Relaxed structures from a DFT study of these cases:
- tricarbonyl(trimethylenemethane)ruthenium adsorbed on a full inhibitor layer of 2,2,6,6-tetramethyl-3,5-heptanedione (enol) (bound by Hthd + OH* → C11H19O2* + H2O; 1.4 per nm²) on amorphous SiO2 with 4.1 OH per nm²
- the reaction O-H* + Ru(tmm)(CO)3 → O-Ru(CO)3(tmm·H)* (Ru(tmm)(CO)3 = tricarbonyl(trimethylenemethane)ruthenium) at a full inhibitor layer of 2,2,6,6-tetramethyl-3,5-heptanedione (enol) (bound by Hthd + OH* → C11H19O2* + H2O; 1.4 per nm²) on amorphous SiO2 with 4.1 OH per nm²
- the reaction Ru(tmm)(CO)3 → Ru(tmm)(CO)2* + CO (Ru(tmm)(CO)3 = tricarbonyl(trimethylenemethane)ruthenium) at a full inhibitor layer of 2,2,6,6-tetramethyl-3,5-heptanedione (enol) (bound by Hthd + OH* → C11H19O2* + H2O; 1.4 per nm²) on amorphous SiO2 with 4.1 OH per nm²
- the reaction [C11H19O2]* + Ru(tmm)(CO)3 → [C11H19O2]Ru(tmm)(CO)2* + CO (Ru(tmm)(CO)3 = tricarbonyl(trimethylenemethane)ruthenium) at a full inhibitor layer of 2,2,6,6-tetramethyl-3,5-heptanedione (enol) (bound by Hthd + OH* → C11H19O2* + H2O; 1.4 per nm²) on amorphous SiO2 with 4.1 OH per nm²
- tricarbonyl(trimethylenemethane)ruthenium adsorbed on a full inhibitor layer of 2,2,6,6-tetramethyl-3,5-heptanedione (enol) (bound by Hthd + OH* → C11H19O2* + H2O; 1.4 per nm²), less one molecule per cell, on amorphous SiO2 with 4.1 OH per nm²
- the reaction O-H* + Ru(tmm)(CO)3 → O-Ru(CO)3(tmm·H)* (Ru(tmm)(CO)3 = tricarbonyl(trimethylenemethane)ruthenium) at a full inhibitor layer of 2,2,6,6-tetramethyl-3,5-heptanedione (enol) (bound by Hthd + OH* → C11H19O2* + H2O; 1.4 per nm²), less one molecule per cell, on amorphous SiO2 with 4.1 OH per nm²
- the reaction Ru(tmm)(CO)3 → Ru(tmm)(CO)2* + CO (Ru(tmm)(CO)3 = tricarbonyl(trimethylenemethane)ruthenium) at a full inhibitor layer of 2,2,6,6-tetramethyl-3,5-heptanedione (enol) (bound by Hthd + OH* → C11H19O2* + H2O; 1.4 per nm²), less one molecule per cell, on amorphous SiO2 with 4.1 OH per nm²
- the reaction [C11H19O2]* + Ru(tmm)(CO)3 → [C11H19O2]Ru(tmm)(CO)2* + CO (Ru(tmm)(CO)3 = tricarbonyl(trimethylenemethane)ruthenium) at a full inhibitor layer of 2,2,6,6-tetramethyl-3,5-heptanedione (enol) (bound by Hthd + OH* → C11H19O2* + H2O; 1.4 per nm²), less one molecule per cell, on amorphous SiO2 with 4.1 OH per nm²

They can include metastable forms and reference structures, such as a clean host or a free molecule. Learned potentials proposed many of the starting structures, and made any amorphous part.

A slab (C29H54O65RuSi29), relaxed in r2SCAN+rVV10 with the first 34 atoms held:
178
Lattice="12.0481 0 0 -0.1842 12.0409 0 0 0 35" pbc="T T F"
H 6.495 8.504 6
H 1.397 2.37 6.221
H 5.891 4.253 6.189
H 11.44 11.547 6.236
O 0.269 11.591 6.618
O 0.771 2.226 6.933
O 8.161 3.645 7.092
H 10.633 4.226 7.212
Si 6.606 3.958 7.436
Si 6.571 8.685 7.449
Si 0.771 0.764 7.654
O 7.192 10.182 7.743
H 2.94 4.14 7.884
Si 9.444 3.98 8.027
O 5.941 2.668 8.147
O 7.549 7.546 8.092
O 5.076 8.57 8.086
O 2.237 0.405 8.21
O 6.488 5.182 8.481
O 9.145 0.083 8.704
O 11.695 0.874 8.784
O 9.067 5.368 8.81
O 3.884 10.753 8.875
O 9.703 2.679 8.951
Si 7.654 6.183 8.968
Si 7.948 10.878 9.001
Si 3.326 0.06 9.346
Si 10.2 1.178 9.301
Si 4.285 9.267 9.312
O 8.806 9.659 9.647
O 2.968 8.441 9.835
O 6.863 11.426 10.101
O 5.329 9.28 10.562
O 2.308 11.819 10.685
Si 2.994 4.294 9.341
O 2.993 5.889 9.49
O 4.476 1.161 9.665
Si 5.362 2.518 9.661
O 4.366 3.736 9.992
O 1.78 3.605 10.174
O 7.317 6.469 10.52
Si 2.848 7.029 10.594
O 6.565 2.656 10.757
O 10.318 1.052 10.894
Si 9.208 9.499 11.214
O 1.419 6.804 11.334
O 10.696 10.026 11.464
O 11.74 3.187 11.632
O 4.137 7.042 11.594
Si 1.305 3.303 11.7
O 9.027 7.985 11.725
Si 7.095 11.484 11.715
O 9.08 3.133 11.886
Si 4.982 8.405 11.923
O 7.916 0.872 12.048
Si 10.477 2.236 11.986
Si 7.59 2.44 11.993
Si 7.688 7.104 11.953
Si 2.024 0.302 12.132
O 8.185 10.376 12.098
O 2.021 1.932 12.229
O 0.338 11.837 12.321
O 6.418 7.965 12.522
O 1.698 4.573 12.669
Si 1.186 6.12 12.794
Si 11.468 10.599 12.76
O 5.863 11.325 12.759
O 4.004 9.258 12.888
O 8.034 5.97 13.027
O 0.348 9.351 13.227
O 2.759 11.63 13.265
O 10.716 1.628 13.424
O 11.732 6.135 13.42
O 7.012 2.838 13.453
H 9.262 3.891 13.581
O 1.963 7.174 13.784
O 10.463 11.165 13.897
Si 3.384 10.301 13.96
H 5.12 5.603 14.204
Si 1.165 8.504 14.334
Si 5.947 11.379 14.415
O 9.269 4.242 14.488
Si 8.593 5.713 14.523
Si 10.254 0.564 14.623
O 8.741 1.178 14.752
Si 7.347 1.984 14.826
O 6.183 0.862 14.935
O 9.699 6.825 14.943
O 2.284 9.531 14.894
H 3.56 5.378 15.002
Si 11.3 6.547 14.961
O 7.13 10.445 14.975
O 4.553 10.765 14.956
H 2.056 1.639 15.057
C 4.637 5.252 15.115
H 4.855 4.188 15.23
H 5.502 7.883 15.241
H 7.969 10.822 15.282
O 7.246 5.875 15.427
O 0.062 7.918 15.372
O 11.527 1.158 15.599
H 1.131 3.06 15.567
C 1.833 2.295 15.9
H 3.858 7.752 15.89
O 11.706 5.414 16.037
C 4.91 7.552 16.096
O 9.504 11.52 16.079
H 2.762 2.786 16.197
O 7.249 2.896 16.151
H 8.013 3.475 16.298
C 5.1 6.046 16.35
H 10.936 4.967 16.437
H 8.647 9.079 16.502
C 6.578 5.812 16.561
C -0.005 0.8 16.736
H 2.333 11.776 16.744
O 9.237 4.872 17.043
H 5.208 8.144 16.966
C 1.29 1.506 17.093
C 10.037 11.315 17.218
H 3.214 5.742 17.331
H 10.14 8.587 17.306
H 7.312 11.071 17.398
C 2.334 0.467 17.533
C 9.151 9.023 17.466
C 4.274 5.606 17.555
C 11.251 11.922 17.571
H 3.277 0.977 17.741
H 4.446 4.551 17.783
C 7.153 5.613 17.786
H 0.264 3.232 17.938
C 8.51 5.217 17.996
H 1.19 9.439 18.018
H 8.575 8.35 18.108
C 9.258 10.399 18.145
C 0.991 2.479 18.25
C 7.856 11.004 18.338
H 4.497 6.199 18.442
H 0.345 7.864 18.449
H 1.846 11.979 18.436
H 1.914 2.997 18.524
H 11.703 11.705 18.525
H 6.504 5.685 18.642
C 1.167 8.546 18.633
H 11.11 5.361 18.665
H 7.916 12.002 18.779
H 9.881 3.122 18.927
H 3.464 9.884 18.863
H 7.287 10.365 19.017
H 0.611 1.96 19.131
C 2.398 8.014 19.119
H 10.37 6.835 19.309
C 9.077 5.086 19.413
C 10.458 5.754 19.445
H 10.918 9.797 19.419
C 3.391 8.983 19.459
C 9.926 10.243 19.507
H 8.26 3.073 19.637
C 9.229 3.578 19.674
H 1.457 6.221 19.891
H 4.306 8.647 19.933
C 2.264 6.928 20.04
H 10.017 11.197 20.031
H 9.32 9.579 20.127
H 7.991 6.766 20.278
H 10.924 5.574 20.417
C 8.193 5.713 20.489
H 3.151 6.542 20.526
H 7.24 5.191 20.594
H 9.664 3.418 20.664
Ru 1.606 8.913 20.823
C 1.195 10.776 20.903
O 0.926 11.89 20.947
H 8.703 5.662 21.453
C -0.053 8.326 21.57
O 11.011 7.957 22.025
C 2.604 8.846 22.452
O 3.231 8.784 23.406

A slab (C29H54O65RuSi29), relaxed in r2SCAN+rVV10 with the first 34 atoms held:
178
Lattice="12.0481 0 0 -0.1842 12.0409 0 0 0 35" pbc="T T F"
H 6.495 8.504 6
H 1.397 2.37 6.221
H 5.891 4.253 6.189
H 11.44 11.547 6.236
O 0.269 11.591 6.618
O 0.771 2.226 6.933
O 8.161 3.645 7.092
H 10.633 4.226 7.212
Si 6.606 3.958 7.436
Si 6.571 8.685 7.449
Si 0.771 0.764 7.654
O 7.192 10.182 7.743
H 2.94 4.14 7.884
Si 9.444 3.98 8.027
O 5.941 2.668 8.147
O 7.549 7.546 8.092
O 5.076 8.57 8.086
O 2.237 0.405 8.21
O 6.488 5.182 8.481
O 9.145 0.083 8.704
O 11.695 0.874 8.784
O 9.067 5.368 8.81
O 3.884 10.753 8.875
O 9.703 2.679 8.951
Si 7.654 6.183 8.968
Si 7.948 10.878 9.001
Si 3.326 0.06 9.346
Si 10.2 1.178 9.301
Si 4.285 9.267 9.312
O 8.806 9.659 9.647
O 2.968 8.441 9.835
O 6.863 11.426 10.101
O 5.329 9.28 10.562
O 2.308 11.819 10.685
Si 2.99 4.297 9.338
O 2.998 5.892 9.487
O 4.477 1.16 9.664
Si 5.358 2.519 9.661
O 4.357 3.733 9.991
O 1.766 3.617 10.165
O 7.317 6.473 10.518
Si 2.846 7.029 10.594
O 6.552 2.659 10.767
O 10.316 1.058 10.894
Si 9.21 9.501 11.215
O 1.414 6.803 11.326
O 10.691 10.05 11.463
O 11.736 3.188 11.64
O 4.135 7.042 11.596
Si 1.301 3.31 11.693
O 9.03 7.986 11.726
Si 7.099 11.483 11.718
O 9.068 3.147 11.87
Si 4.981 8.405 11.921
O 7.917 0.873 12.043
Si 10.461 2.249 11.981
Si 7.587 2.441 11.994
Si 7.688 7.105 11.953
Si 2.03 0.313 12.129
O 8.187 10.374 12.102
O 2.032 1.943 12.211
O 0.339 11.864 12.326
O 6.419 7.97 12.519
O 1.699 4.577 12.663
Si 1.178 6.122 12.788
Si 11.471 10.62 12.757
O 5.886 11.31 12.784
O 3.999 9.268 12.871
O 8.019 5.963 13.024
O 0.356 9.367 13.194
O 2.77 11.649 13.263
O 10.657 1.647 13.425
O 11.724 6.122 13.411
O 7.027 2.821 13.466
H 9.238 3.889 13.649
O 1.95 7.181 13.775
Si 3.382 10.306 13.948
O 10.486 11.185 13.912
H 5.15 5.465 14.142
Si 1.153 8.518 14.314
Si 5.95 11.37 14.44
O 9.212 4.255 14.548
Si 8.556 5.739 14.537
Si 10.265 0.58 14.645
O 8.722 1.119 14.796
H 2.04 1.929 14.78
Si 7.344 1.961 14.838
O 6.16 0.861 14.946
H 3.551 5.282 14.873
Si 11.277 6.56 14.941
O 9.679 6.847 14.906
O 2.273 9.544 14.871
H 5.484 7.808 15.024
O 4.552 10.744 14.957
C 4.622 5.176 15.051
O 7.125 10.461 15.062
H 4.841 4.126 15.255
O 0.032 7.938 15.331
H 7.96 10.86 15.345
O 7.209 5.955 15.425
H 1.037 3.22 15.462
O 11.532 1.272 15.574
H 3.799 7.704 15.565
C 1.828 2.504 15.682
H 2.731 3.058 15.942
C 4.835 7.54 15.857
O 11.673 5.44 16.033
O 9.64 11.55 16.143
O 7.246 2.882 16.16
C 5.018 6.065 16.244
H 7.995 3.485 16.262
H 2.597 11.983 16.299
H 10.914 5.045 16.494
C 6.486 5.846 16.527
H 8.821 9.101 16.481
C 0.201 0.804 16.552
H 5.065 8.21 16.69
C 1.463 1.59 16.851
C 2.622 0.629 17.131
O 9.167 5.019 17.08
H 3.083 5.841 17.147
H 10.334 8.407 17.074
C 10.385 11.204 17.121
H 3.54 1.208 17.26
C 11.659 11.758 17.303
C 4.128 5.717 17.436
C 9.423 8.927 17.372
H 4.275 4.679 17.746
O 1.939 8.401 17.712
C 7.005 5.592 17.761
H 7.756 11.044 17.821
H 0.412 3.192 17.89
H 4.956 10.596 17.921
H 2.468 0.037 18.033
C 8.362 5.201 18.009
H 8.854 8.276 18.041
C 1.191 2.456 18.096
C 9.763 10.232 18.107
H 0.23 11.425 18.119
H 4.309 6.367 18.296
H 2.103 3 18.351
H 6.312 5.579 18.587
C 2.496 8.843 18.606
C 8.472 10.885 18.627
H 5.629 8.357 18.765
H 10.512 3.714 18.898
H 0.896 1.851 18.955
H 11.611 9.446 18.957
C 4.83 10.906 18.952
H 10.865 5.428 19.115
H 8.677 11.845 19.107
H 4.679 11.966 19.114
H 8.156 2.816 19.213
C 10.683 9.92 19.285
C 8.781 4.894 19.449
H 8.018 10.222 19.365
C 10.275 4.593 19.497
C 5.451 8.721 19.769
C 7.995 3.65 19.901
H 10.928 10.814 19.862
H 6.922 3.842 19.951
H 10.176 9.222 19.954
C 5.422 10.132 19.996
H 8.999 6.973 20.059
Ru 3.413 9.602 20.113
C 8.456 6.077 20.367
H 7.391 6.309 20.372
H 10.579 4.396 20.527
C 2.108 10.93 20.517
H 5.778 8.075 20.575
O 1.359 11.759 20.777
H 8.335 3.349 20.895
C 5.06 10.518 21.325
H 8.754 5.837 21.391
C 2.824 8.31 21.393
H 4.908 11.568 21.539
O 2.508 7.527 22.166
H 5.389 9.905 22.154

A slab (C29H54O65RuSi29), relaxed in r2SCAN+rVV10 with the first 34 atoms held:
178
Lattice="12.0481 0 0 -0.1842 12.0409 0 0 0 35" pbc="T T F"
H 6.495 8.504 6
H 1.397 2.37 6.221
H 5.891 4.253 6.189
H 11.44 11.547 6.236
O 0.269 11.591 6.618
O 0.771 2.226 6.933
O 8.161 3.645 7.092
H 10.633 4.226 7.212
Si 6.606 3.958 7.436
Si 6.571 8.685 7.449
Si 0.771 0.764 7.654
O 7.192 10.182 7.743
H 2.94 4.14 7.884
Si 9.444 3.98 8.027
O 5.941 2.668 8.147
O 7.549 7.546 8.092
O 5.076 8.57 8.086
O 2.237 0.405 8.21
O 6.488 5.182 8.481
O 9.145 0.083 8.704
O 11.695 0.874 8.784
O 9.067 5.368 8.81
O 3.884 10.753 8.875
O 9.703 2.679 8.951
Si 7.654 6.183 8.968
Si 7.948 10.878 9.001
Si 3.326 0.06 9.346
Si 10.2 1.178 9.301
Si 4.285 9.267 9.312
O 8.806 9.659 9.647
O 2.968 8.441 9.835
O 6.863 11.426 10.101
O 5.329 9.28 10.562
O 2.308 11.819 10.685
Si 2.99 4.296 9.34
O 2.994 5.891 9.492
O 4.476 1.16 9.665
Si 5.359 2.52 9.661
O 4.359 3.735 9.991
O 1.77 3.612 10.17
O 7.315 6.475 10.516
Si 2.846 7.03 10.597
O 6.554 2.662 10.765
O 10.318 1.051 10.892
Si 9.212 9.503 11.214
O 1.415 6.805 11.334
O 10.696 10.043 11.465
O 11.739 3.182 11.64
O 4.135 7.045 11.598
Si 1.303 3.307 11.697
O 9.032 7.988 11.724
Si 7.098 11.484 11.719
O 9.074 3.143 11.863
Si 7.692 7.106 11.949
Si 4.984 8.406 11.924
O 7.914 0.876 12.041
Si 10.465 2.241 11.978
Si 7.591 2.444 11.991
Si 2.03 0.309 12.131
O 8.19 10.378 12.101
O 2.031 1.94 12.22
O 0.34 11.857 12.327
O 6.423 7.966 12.519
O 1.696 4.575 12.667
Si 1.181 6.122 12.795
Si 11.473 10.614 12.759
O 5.884 11.313 12.784
O 4.006 9.267 12.882
O 8.039 5.959 13.01
O 0.358 9.362 13.205
O 2.767 11.641 13.265
O 10.66 1.632 13.418
O 11.73 6.129 13.426
O 7.036 2.835 13.462
H 9.277 3.884 13.606
O 1.957 7.178 13.782
O 10.484 11.174 13.913
Si 3.385 10.306 13.956
H 5.209 5.324 14.124
Si 1.161 8.514 14.322
Si 5.947 11.385 14.441
O 9.272 4.248 14.506
Si 8.585 5.716 14.514
Si 10.255 0.57 14.637
O 8.715 1.113 14.78
Si 7.348 1.972 14.835
H 3.59 5.196 14.819
O 6.156 0.878 14.936
H 1.981 1.994 14.895
O 9.683 6.84 14.92
O 2.281 9.538 14.885
C 4.653 5.06 15.023
Si 11.284 6.563 14.958
H 5.453 7.678 14.954
O 4.55 10.759 14.964
O 7.121 10.473 15.063
H 4.835 4.006 15.244
H 7.956 10.869 15.347
O 7.232 5.871 15.401
O 0.049 7.937 15.354
H 0.914 3.282 15.483
O 11.502 1.266 15.578
H 3.801 7.601 15.593
C 1.714 2.598 15.764
C 4.851 7.427 15.828
H 2.588 3.189 16.041
O 11.672 5.448 16.056
O 9.612 11.536 16.132
O 7.268 2.887 16.157
C 5.044 5.951 16.216
H 8.027 3.474 16.296
H 2.782 0.159 16.508
H 10.899 5.046 16.493
C 6.515 5.769 16.503
H 8.701 9.145 16.544
C 0.111 0.872 16.626
H 5.141 8.092 16.642
C 1.325 1.718 16.952
O 9.192 4.944 17.078
H 3.115 5.718 17.13
H 10.228 8.477 17.128
C 10.299 11.258 17.172
C 2.512 0.827 17.329
C 4.163 5.591 17.41
C 9.314 8.989 17.431
C 11.54 11.864 17.414
H 3.378 1.457 17.542
H 3.838 10.021 17.463
H 4.315 4.549 17.706
C 7.048 5.588 17.747
H 7.65 11.133 17.784
H 0.08 3.24 17.892
C 8.417 5.258 18.003
C 0.937 2.614 18.146
H 8.761 8.335 18.111
H 2.157 9.632 18.087
H 2.314 0.221 18.212
C 9.639 10.305 18.153
H 4.352 6.231 18.272
C 3.227 9.624 18.265
H 0.059 11.6 18.292
H 1.776 3.273 18.382
H 6.363 5.624 18.577
C 8.337 10.982 18.618
H 5.824 9.146 18.658
H 11.015 5.189 18.812
H 0.696 2.022 19.031
H 9.598 3.114 19.088
C 3.77 8.631 19.135
H 11.463 9.541 19.072
H 8.535 11.953 19.08
H 10.379 6.769 19.269
O 5.638 0.716 19.372
C 8.927 5.153 19.443
C 5.162 8.778 19.433
C 10.52 10.011 19.366
H 7.848 10.347 19.362
C 10.356 5.703 19.509
H 7.936 3.217 19.688
C 4.839 11.865 19.738
C 8.937 3.649 19.772
H 10.743 10.91 19.943
H 9.996 9.315 20.025
H 1.874 8.259 20.12
H 7.929 6.949 20.168
H 5.608 8.119 20.168
C 2.949 8.28 20.252
Ru 3.825 10.344 20.314
C 8.051 5.9 20.449
H 7.061 5.452 20.549
H 10.75 5.571 20.519
C 2.211 11.277 20.713
H 9.295 3.498 20.793
O 1.216 11.812 20.913
H 3.349 7.61 21.003
H 8.523 5.869 21.433
C 4.512 10.268 22.098
O 4.93 10.181 23.159

A slab (C22H48O62Si29), relaxed in r2SCAN+rVV10 with the first 34 atoms held:
161
Lattice="12.0481 0 0 -0.1842 12.0409 0 0 0 30" pbc="T T F"
H 6.495 8.504 6
H 1.397 2.37 6.221
H 5.891 4.253 6.189
H 11.44 11.547 6.236
O 0.269 11.591 6.618
O 0.771 2.226 6.933
O 8.161 3.645 7.092
H 10.633 4.226 7.212
Si 6.606 3.958 7.436
Si 6.571 8.685 7.449
Si 0.771 0.764 7.654
O 7.192 10.182 7.744
H 2.94 4.14 7.884
Si 9.444 3.98 8.027
O 5.941 2.668 8.148
O 7.549 7.546 8.092
O 5.076 8.57 8.086
O 2.237 0.405 8.21
O 6.488 5.182 8.481
O 9.145 0.083 8.704
O 11.695 0.874 8.784
O 9.067 5.368 8.81
O 3.884 10.753 8.875
O 9.703 2.679 8.951
Si 7.654 6.183 8.968
Si 7.948 10.878 9.001
Si 3.326 0.06 9.346
Si 10.2 1.178 9.301
Si 4.285 9.267 9.312
O 8.806 9.659 9.647
O 2.968 8.441 9.835
O 6.863 11.426 10.101
O 5.329 9.28 10.562
O 2.308 11.819 10.685
Si 2.996 4.292 9.335
O 3.039 5.89 9.458
O 4.478 1.153 9.658
Si 5.359 2.511 9.66
O 4.356 3.722 9.997
O 1.764 3.633 10.165
O 7.323 6.456 10.525
Si 2.863 7.019 10.565
O 6.545 2.625 10.767
O 10.316 1.07 10.898
Si 9.178 9.493 11.225
O 1.416 6.79 11.259
O 10.649 10.055 11.496
O 11.722 3.199 11.636
O 4.134 7.036 11.588
Si 1.282 3.314 11.686
Si 7.079 11.506 11.705
O 9.044 3.155 11.795
O 9.005 7.981 11.754
Si 4.98 8.397 11.92
Si 10.427 2.281 11.985
Si 7.594 2.453 11.991
Si 7.68 7.069 11.97
Si 2.005 0.311 12.122
O 7.918 0.872 12.09
O 8.136 10.361 12.114
O 2.012 1.943 12.205
O 0.311 11.87 12.325
O 6.41 7.94 12.527
O 1.674 4.588 12.656
Si 1.16 6.138 12.721
O 5.812 11.348 12.704
Si 11.419 10.655 12.782
O 4.003 9.256 12.883
O 8.006 5.921 13.05
O 11.682 6.198 13.274
O 0.287 9.404 13.264
O 2.73 11.623 13.258
O 10.628 1.681 13.434
O 7.003 2.838 13.45
O 1.922 7.201 13.713
Si 3.363 10.295 13.949
O 10.411 11.24 13.908
H 5.228 5.726 14.131
Si 1.133 8.514 14.311
H 7.914 10.314 14.348
Si 5.919 11.355 14.355
Si 8.516 5.749 14.573
Si 10.242 0.644 14.682
Si 7.314 1.992 14.816
O 9.073 4.239 14.786
H 3.601 5.522 14.784
Si 11.294 6.532 14.841
O 6.189 0.822 14.906
O 8.736 1.25 14.911
H 2.542 1.605 14.862
O 9.706 6.818 14.861
O 2.267 9.519 14.879
O 7.104 10.389 14.864
O 4.531 10.774 14.943
C 4.661 5.372 14.992
H 1.324 2.877 15.073
H 4.85 4.303 15.104
H 5.519 7.989 15.217
O 0.05 7.873 15.343
O 7.258 6.146 15.523
O 11.536 1.331 15.603
C 2.092 2.293 15.579
H 3.835 7.859 15.749
H 9.08 4.095 15.75
H 11.265 4.543 15.796
O 11.802 5.34 15.811
H 2.87 2.981 15.916
C 4.868 7.652 16.023
O 7.061 2.965 16.099
O 9.691 11.611 16.174
C 5.032 6.144 16.271
C 0.326 0.71 16.39
H 9.479 8.571 16.425
C 6.491 5.895 16.576
H 2.785 11.941 16.748
C 1.529 1.541 16.789
H 6.496 2.591 16.778
H 8.189 9.7 16.844
H 5.111 8.23 16.919
C 10.568 11.066 16.917
C -0.143 11.509 16.921
H 3.068 5.859 17.092
C 9.027 9.132 17.242
O 9.225 5.078 17.306
C 2.633 0.693 17.42
H 0.234 3.198 17.398
C 4.104 5.707 17.403
H 0.587 11.015 17.538
H 3.491 1.336 17.627
H 4.23 4.646 17.637
C 1.007 2.559 17.824
C 6.966 5.546 17.802
H 11.74 8.678 17.765
C 10.052 10.047 17.919
H 8.649 8.412 17.972
H 1.833 3.202 18.139
C 8.334 5.245 18.144
H 4.265 6.287 18.314
H 2.322 0.245 18.366
C 11.173 9.208 18.532
H 6.234 5.481 18.591
H 8.545 11.463 18.601
H 0.603 2.054 18.704
C 9.353 10.863 19.023
H 11.86 9.808 19.133
H 10.73 8.462 19.195
H 10.54 4.039 19.267
H 10.714 5.781 19.399
H 10.057 11.525 19.534
H 8.274 2.94 19.572
C 8.671 5.082 19.634
C 10.179 4.918 19.8
H 8.929 10.177 19.76
C 7.96 3.817 20.143
H 6.874 3.903 20.072
H 8.675 7.214 20.072
C 8.194 6.302 20.431
H 7.115 6.444 20.368
H 10.423 4.813 20.859
H 8.215 3.651 21.192
H 8.456 6.175 21.485

A slab (C29H54O65RuSi29), relaxed in r2SCAN+rVV10 with the first 34 atoms held:
178
Lattice="12.0481 0 0 -0.1842 12.0409 0 0 0 35" pbc="T T F"
H 6.495 8.504 6
H 1.397 2.37 6.221
H 5.891 4.253 6.189
H 11.44 11.547 6.236
O 0.269 11.591 6.618
O 0.771 2.226 6.933
O 8.161 3.645 7.092
H 10.633 4.226 7.212
Si 6.606 3.958 7.436
Si 6.571 8.685 7.449
Si 0.771 0.764 7.654
O 7.192 10.182 7.743
H 2.94 4.14 7.884
Si 9.444 3.98 8.027
O 5.941 2.668 8.147
O 7.549 7.546 8.092
O 5.076 8.57 8.086
O 2.237 0.405 8.21
O 6.488 5.182 8.481
O 9.145 0.083 8.704
O 11.695 0.874 8.784
O 9.067 5.368 8.81
O 3.884 10.753 8.875
O 9.703 2.679 8.951
Si 7.654 6.183 8.968
Si 7.948 10.878 9.001
Si 3.326 0.06 9.346
Si 10.2 1.178 9.301
Si 4.285 9.267 9.312
O 8.806 9.659 9.647
O 2.968 8.441 9.835
O 6.863 11.426 10.101
O 5.329 9.28 10.562
O 2.308 11.819 10.685
Si 2.978 4.296 9.339
O 2.974 5.891 9.504
O 4.476 1.16 9.662
Si 5.36 2.521 9.676
O 4.347 3.734 9.988
O 1.744 3.616 10.154
O 7.347 6.438 10.548
Si 2.822 7.035 10.602
O 6.503 2.646 10.845
O 10.332 1.065 10.888
Si 9.202 9.48 11.214
O 1.386 6.823 11.337
O 10.697 10.011 11.425
O 4.109 7.051 11.609
O 11.724 3.19 11.679
Si 1.281 3.325 11.686
Si 7.114 11.498 11.7
O 9.048 3.167 11.765
O 9.008 7.976 11.759
Si 4.958 8.416 11.914
O 7.951 0.868 12.037
Si 10.416 2.272 11.975
Si 7.615 2.443 12.024
Si 7.661 7.094 11.996
Si 2.023 0.342 12.111
O 8.193 10.377 12.108
O 2.036 1.968 12.207
O 0.325 11.901 12.281
O 6.399 8.003 12.501
O 1.689 4.597 12.644
Si 11.515 10.606 12.679
O 5.863 11.348 12.72
Si 1.164 6.134 12.802
O 3.977 9.303 12.846
O 0.476 9.39 13.058
O 7.893 6.05 13.203
O 2.757 11.681 13.251
O 10.526 1.608 13.398
O 11.729 6.134 13.477
O 7.189 2.729 13.568
O 1.964 7.19 13.771
Si 3.377 10.343 13.927
O 10.538 11.115 13.861
Si 1.191 8.557 14.243
Si 5.97 11.309 14.364
H 1.442 2.708 14.522
H 7.991 10.325 14.497
Si 10.376 0.502 14.631
Si 8.455 5.98 14.728
H 5.406 7.889 14.749
O 8.8 0.808 14.921
Si 7.518 1.809 14.897
O 9.663 7.059 14.859
O 2.28 9.579 14.864
O 7.1 10.265 14.857
O 4.554 10.779 14.927
O 6.275 0.752 14.98
O 9.023 4.524 15.031
Si 11.24 6.699 14.952
H 4.719 6.297 15.075
O 0.029 8.078 15.255
H 2.197 0.482 15.413
O 11.639 1.336 15.409
C 4.776 7.326 15.435
H 3.774 7.743 15.419
C 1.427 3.187 15.497
H 0.547 3.822 15.565
H 2.309 3.825 15.567
H 8.512 3.925 15.636
H 5.064 2.788 15.671
O 7.22 6.416 15.745
H 3.45 1.56 15.98
O 7.578 2.748 16.188
H 5.711 4.341 16.228
O 11.574 5.683 16.154
O 10.141 11.396 16.2
C 2.521 1.076 16.268
C 5.05 3.515 16.478
H 4.031 3.903 16.546
H 10.173 8.983 16.498
C 0.186 1.315 16.565
C 1.448 2.135 16.603
H 10.825 5.476 16.742
H 6.127 9.428 16.696
C 6.737 6.823 16.91
C 5.325 7.411 16.852
H 2.7 0.4 17.106
H 4.975 0.887 17.21
H 4.422 9.347 17.155
H 0.685 9.535 17.164
C 5.402 8.884 17.292
C 10.841 11.42 17.253
C 11.872 0.455 17.565
H 4.209 5.656 17.561
C 10.011 9.08 17.568
C 7.816 0.222 17.747
O 9.352 5.615 17.694
H 3.385 7.2 17.744
H 8.951 9.264 17.723
O 7.631 11.125 17.711
C 5.376 2.917 17.807
C 4.356 6.704 17.814
C 5.268 1.526 18.03
C 1.677 2.779 17.97
H 2.636 3.297 17.98
H 10.272 8.13 18.03
C 7.363 6.775 18.123
C 10.886 10.186 18.144
Ru 7.454 2.051 18.157
H 0.899 3.513 18.184
C 0.306 9.704 18.171
H 5.681 8.965 18.344
C 9.256 2.714 18.365
H 0.388 0.449 18.483
O 10.345 3.009 18.513
C 8.631 6.218 18.493
H 6.232 4.737 18.556
H 0.355 8.755 18.71
H 0.96 10.417 18.675
H 1.699 2.046 18.78
C 6.001 3.709 18.793
H 4.687 6.764 18.852
H 6.781 7.206 18.924
H 5.04 1.152 19.022
H 10.916 5.284 19.63
H 11.08 7.036 19.611
C 10.474 10.562 19.575
H 9.418 10.833 19.633
H 5.837 3.494 19.842
C 7.392 1.584 19.958
C 9.048 6.337 19.98
H 8.789 8.51 19.966
H 11.064 11.396 19.96
C 10.567 6.204 20.096
H 10.642 9.709 20.235
H 8.713 4.216 20.398
C 8.58 7.657 20.608
H 7.302 5.24 20.702
C 8.39 5.19 20.763
H 7.51 7.65 20.823
O 7.373 1.298 21.068
H 10.854 6.196 21.15
H 9.098 7.809 21.559
H 8.671 5.269 21.816
